Relaxed crystal structures

TlFeO2 (Ima2), relaxed in r2SCAN:
{"group": "Ima2", "cell": {"a": 5.838, "b": 8.068, "c": 5.459}, "sites": [["Tl", "4b", 0.25, 0.1242, 0], ["Fe", "4b", 0.25, 0.6274, 0.0254], ["O", "4a", 0, 0, 0.6249], ["O", "4b", 0.25, 0.6702, 0.6912]]}

CsFeO2 (Ima2), relaxed in r2SCAN:
{"group": "Ima2", "cell": {"a": 5.958, "b": 8.402, "c": 5.876}, "sites": [["Cs", "4b", 0.25, 0.1265, 0], ["Fe", "4b", 0.25, 0.6264, 0.0041], ["O", "4a", 0, 0, 0.5527], ["O", "4b", 0.25, 0.7048, 0.7085]]}
